Relaxed structures: Pnma LaInO3(100) on Pnma GdScO3(001)

1 cell of LaInO3(100) on 1 of GdScO3(001), with [001] along [100]; the film is strained by +0.3% and −3.9% in the plane and +1.9% along its normal. The learned potential PET-MAD placed the film on the substrate, for up to three pairs of terminations. DFT then relaxed up to 6 Å on each side of the interface, with the rest of the substrate held and the rest of the film rigid, and the same atoms of each slab alone.

The interface (14 Gd, 14 In, 14 La, 84 O and 14 Sc atoms), relaxed in r2SCAN+rVV10:
140
Lattice="5.7402 0 0 0 7.9097 0 0 0 53.76" pbc="T T F"
O 2.095 0.186 7.462
O 2.091 3.765 7.456
O 0.332 5.931 7.716
Gd 3.09 1.98 8.187
Sc 0.225 3.996 8.232
Gd 2.606 5.934 8.236
Sc 0.225 7.867 8.238
O 5.368 1.976 8.508
O 4.079 4.5 9.301
O 4.083 7.359 9.303
O 1.089 4.39 9.989
O 1.095 7.461 9.988
O 2.531 1.977 10.258
Gd 5.375 5.927 10.769
Sc 2.909 3.97 10.93
Sc 2.911 7.892 10.931
Gd 0.374 1.979 11.044
O 3.208 5.932 11.636
O 4.622 0.579 11.974
O 4.623 3.38 11.973
O 1.757 0.512 12.588
O 1.757 3.443 12.588
O 0.299 5.932 12.949
Gd 3.228 1.977 13.53
Sc 0 0 13.629
Sc 0 3.955 13.629
Gd 2.512 5.932 13.729
O 5.441 1.977 14.309
O 3.983 4.467 14.67
O 3.983 7.398 14.67
O 1.113 4.467 15.314
O 1.113 7.398 15.314
O 2.571 1.977 15.675
Gd 5.382 5.932 16.255
Sc 2.87 0 16.355
Sc 2.87 3.955 16.355
Gd 0.358 1.977 16.454
O 3.169 5.932 17.035
O 4.627 0.512 17.396
O 4.627 3.443 17.396
O 1.757 0.512 18.04
O 1.757 3.443 18.04
O 0.299 5.932 18.4
Gd 3.228 1.977 18.981
Sc 0 0 19.08
Sc 0 3.955 19.08
Gd 2.512 5.932 19.18
O 5.441 1.977 19.761
O 3.983 4.467 20.121
O 3.983 7.398 20.121
O 1.116 4.472 20.75
O 1.116 7.392 20.75
O 2.57 1.978 21.123
Gd 5.365 5.932 21.665
Sc 2.859 0.012 21.8
Sc 2.859 3.943 21.8
Gd 0.354 1.978 21.918
O 3.157 5.932 22.473
O 4.613 0.511 22.826
O 4.613 3.445 22.826
O 1.721 0.524 23.465
O 1.722 3.431 23.465
O 0.299 5.932 23.836
Gd 3.217 1.978 24.459
Sc 5.711 3.99 24.503
Sc 5.711 7.875 24.502
Gd 2.518 5.932 24.59
O 5.453 1.978 25.14
O 3.87 4.288 25.409
O 3.87 7.577 25.408
O 1.085 4.411 26.234
O 1.085 7.454 26.234
O 2.655 1.978 26.867
La 0.244 1.977 27.345
In 2.958 4.03 27.299
In 2.958 7.834 27.299
La 0.053 5.932 27.724
O 3.468 5.932 27.899
O 4.645 0.486 28.583
O 4.645 3.469 28.582
O 1.769 4.163 29.139
O 1.769 7.703 29.139
La 3.055 1.977 30
O 5.231 5.932 30.153
In 0.062 0.008 30.41
In 0.062 3.947 30.41
La 2.884 5.933 30.533
O 0.729 1.977 30.626
O 4.033 0.467 31.533
O 4.032 3.488 31.532
O 1.192 4.402 32.179
O 1.198 7.46 32.176
La 0.009 1.977 33.012
O 3.635 5.932 33.066
In 2.96 0 33.364
In 2.96 3.955 33.362
O 2.284 1.978 33.66
La 0.171 5.932 33.714
O 4.722 0.451 34.549
O 4.724 3.504 34.549
O 1.856 4.403 35.205
O 1.852 7.46 35.202
La 3.04 1.978 36.039
O 5.154 5.932 36.092
In 0.089 0 36.39
In 0.089 3.955 36.388
O 0.765 1.977 36.686
La 2.878 5.933 36.74
O 4.067 0.45 37.575
O 4.066 3.505 37.575
O 1.192 4.402 38.231
O 1.198 7.46 38.228
La 0.009 1.977 39.064
O 3.635 5.932 39.119
In 2.96 0 39.416
In 2.96 3.955 39.414
O 2.284 1.978 39.712
La 0.171 5.932 39.766
O 4.722 0.451 40.601
O 4.724 3.504 40.602
O 1.856 4.403 41.257
O 1.852 7.46 41.254
La 3.039 1.977 42.044
O 5.188 5.932 42.23
In 0.106 0.016 42.459
In 0.107 3.94 42.458
O 0.77 1.977 42.783
La 2.838 5.933 42.842
O 4.017 0.402 43.526
O 4.018 3.549 43.529
O 1.243 4.401 44.311
O 1.245 7.465 44.309
La 0.049 1.979 45.234
O 3.366 5.931 45.345
In 3.052 0.121 45.404
In 3.053 3.834 45.404
La 5.716 5.933 45.749
O 2.271 1.979 45.894
O 4.913 0.151 46.363
O 4.913 3.805 46.364

The strained slab of Pnma LaInO3(100) alone (14 In, 14 La and 42 O atoms), relaxed in r2SCAN+rVV10:
70
Lattice="5.7402 0 0 0 7.9097 0 0 0 33.6" pbc="T T F"
O 1.007 4.101 6.845
O 1.007 7.764 6.844
O 3.647 5.932 7.292
La 0.196 1.978 7.456
O 2.59 1.978 7.81
In 2.877 4.072 7.786
In 2.877 7.793 7.784
La 0.13 5.933 7.963
O 4.676 0.439 8.891
O 4.676 3.515 8.892
O 1.907 4.359 9.656
O 1.907 7.505 9.654
La 3.092 1.977 10.363
O 5.156 5.932 10.409
In 0.084 3.971 10.733
In 0.084 7.894 10.733
O 0.747 1.978 10.93
La 2.888 5.933 11.138
O 4.094 0.463 11.95
O 4.092 3.492 11.949
O 1.197 4.402 12.585
O 1.202 7.46 12.582
La 0.013 1.977 13.418
O 3.639 5.932 13.472
In 2.964 0 13.77
In 2.964 3.955 13.768
O 2.289 1.977 14.066
La 0.175 5.932 14.12
O 4.726 0.451 14.955
O 4.729 3.504 14.955
O 1.86 4.403 15.611
O 1.856 7.459 15.608
La 3.045 1.978 16.445
O 5.158 5.932 16.498
In 0.093 0 16.796
In 0.093 3.955 16.794
O 0.769 1.977 17.092
La 2.882 5.932 17.146
O 4.071 0.45 17.981
O 4.07 3.505 17.981
O 1.197 4.402 18.637
O 1.202 7.46 18.634
La 0.013 1.977 19.47
O 3.639 5.932 19.524
In 2.964 0 19.822
In 2.964 3.955 19.82
O 2.289 1.977 20.118
La 0.175 5.932 20.172
O 4.726 0.451 21.007
O 4.729 3.504 21.007
O 1.86 4.403 21.663
O 1.856 7.459 21.66
La 3.043 1.977 22.45
O 5.192 5.932 22.636
In 0.11 0.016 22.865
In 0.111 3.94 22.864
O 0.774 1.977 23.189
La 2.842 5.933 23.248
O 4.021 0.402 23.932
O 4.023 3.548 23.934
O 1.248 4.401 24.717
O 1.249 7.465 24.715
La 0.053 1.979 25.64
In 3.056 0.121 25.809
In 3.058 3.834 25.81
O 3.37 5.931 25.75
La 5.72 5.933 26.155
O 2.275 1.979 26.3
O 4.917 0.15 26.769
O 4.918 3.804 26.77
